Relaxed structures from a DFT study of the aqueous cleavage of the Ga-O bond of Ga(OH)F(H2O)-OGa(OH)2(H2O) (a cluster model of Ga2O3) by F⁻; 3 further explicit waters

They can include metastable forms and fragments. Learned potentials proposed many of the starting structures.

The reactants' complex (2 F, 2 Ga, 13 H and 9 O atoms, charge -1, singlet), relaxed in B3LYP-D4 in a continuum of water:
26
pbc="F F F"
O 1.141 2.546 0.642
Ga 0.398 1.441 -0.621
O 0.444 2.002 -2.359
O -1.424 1.091 -0.121
O 1.273 -0.228 -0.396
Ga 0.445 -1.916 -0.726
O -0.467 -1.801 -2.331
O -0.593 -2.439 0.68
F 1.859 -3.065 -0.901
F -1.532 -0.219 1.922
O -2.565 -0.177 -2.107
O 2.545 -0.408 1.909
O 0.543 1.094 2.941
H 0.829 3.46 0.563
H -0.082 1.42 -2.929
H -1.51 0.524 0.762
H -1.943 0.62 -0.848
H 0.111 -1.544 -3.066
H -0.943 -1.657 1.166
H 1.812 -0.28 0.454
H -1.82 -0.83 -2.249
H -3.338 -0.711 -1.87
H 1.842 0.069 2.427
H 2.51 -1.328 2.214
H -0.254 0.596 2.626
H 0.719 1.74 2.217

The products' complex (2 F, 2 Ga, 13 H and 9 O atoms, charge -1, singlet), relaxed in B3LYP-D4 in a continuum of water:
26
pbc="F F F"
O 0.251 -1.783 -3.179
Ga 0.788 -0.88 -1.663
O 2.516 -1.227 -1.09
O -0.21 -1.781 -0.269
O 0.47 0.939 -1.694
Ga -2.533 0.806 0.496
O -1.242 1.044 1.792
O -2.645 -0.974 0.006
F -2.107 1.762 -1.013
F -4.14 1.467 1.043
O 1.073 2.153 0.664
O 2.835 0.099 1.292
O 0.477 -1.069 2.132
H 0.102 -1.172 -3.916
H 3.176 -1.011 -1.765
H 0.118 -1.576 0.673
H -1.196 -1.527 -0.242
H -1.59 1.489 2.58
H -3.221 -1.106 -0.762
H 1.371 -0.68 1.964
H 0.926 1.762 -0.236
H 0.274 1.855 1.154
H 2.811 -0.379 0.425
H 2.312 0.917 1.118
H -0.138 -0.294 2.127
H -0.478 1.165 -1.636

An intermediate (2 F, 2 Ga, 13 H and 9 O atoms, charge -1, singlet), relaxed in B3LYP-D4 in a continuum of water:
26
pbc="F F F"
O -1.453 1.22 1.837
Ga -1.551 -0.222 0.667
O -2.692 -1.484 1.362
O -1.82 0.241 -1.114
O 0.255 -0.857 0.691
Ga 1.793 0.289 0.651
O 1.732 2.056 0.085
O 1.074 1.009 2.547
F 3.23 -0.404 1.553
F 2.332 -0.337 -1.057
O 0.202 -0.857 -2.659
O 0.193 -3.001 -0.946
O -0.422 2.603 -1.538
H -1.593 2.063 1.378
H -2.73 -2.272 0.8
H -0.551 -0.443 -2.175
H -2.746 0.173 -1.392
H 1.6 2.65 0.838
H 1.138 0.342 3.249
H 0.088 1.171 2.411
H 0.998 -0.575 -2.155
H 0.344 -1.675 0.132
H 0.186 -2.385 -1.721
H 1.009 -3.516 -1.04
H -0.981 1.801 -1.434
H 0.364 2.413 -0.97

An intermediate (2 F, 2 Ga, 13 H and 9 O atoms, charge -1, singlet), relaxed in B3LYP-D4 in a continuum of water:
26
pbc="F F F"
O 0.139 2.889 -0.951
Ga -0.951 1.443 -1.371
O -2.48 1.845 -2.325
O -1.586 0.798 0.369
O -0.038 0.129 -2.224
Ga 1.053 -1.149 -1.579
O 0.298 -2.356 -0.376
O 0.251 0.823 2.203
F 2.543 -0.44 -0.74
F 1.776 -2.122 -2.953
O 0.799 -1.862 2.236
O -2.259 -1.729 0.127
O 2.163 1.924 0.575
H -0.354 3.612 -0.535
H -2.941 2.612 -1.955
H -1.907 -0.157 0.323
H -0.879 0.825 1.103
H 0.492 -3.277 -0.61
H 0.491 -0.135 2.275
H 1.004 1.236 1.709
H 0.671 -2.08 1.276
H 1.73 -2.059 2.418
H -1.34 -2.065 -0.063
H -2.521 -2.149 0.96
H 1.464 2.348 0.011
H 2.384 1.097 0.096

A reactant or product on its own (1 F, 2 Ga, 7 H and 6 O atoms, singlet), relaxed in B3LYP-D4 in a continuum of water:
16
pbc="F F F"
O 0.891 -0.747 2.674
Ga -0.085 0.346 1.592
O -1.341 1.393 2.392
O 1.098 1.487 0.544
O -0.865 -0.582 0.114
Ga -0.437 -0.618 -1.757
O 0.762 0.796 -1.84
O 0.236 -2.221 -2.307
F -2.008 -0.177 -2.559
H 1.49 -1.316 2.167
H -1.28 1.352 3.359
H 0.961 2.441 0.674
H -1.562 -1.206 0.376
H 1.567 0.588 -2.339
H -0.465 -2.82 -2.608
H 1.038 1.284 -0.482

A reactant or product on its own (2 F, 1 Ga, 3 H and 2 O atoms, singlet), relaxed in B3LYP-D4 in a continuum of water:
8
pbc="F F F"
O -0.497 -0.051 -1.851
Ga 0.538 -0.177 -0.373
O -0.658 -0.247 1.197
F 1.683 1.161 0.02
F 1.398 -1.752 -0.236
H -0.796 0.859 -2.007
H -1.428 0.352 1.177
H -0.241 -0.145 2.073
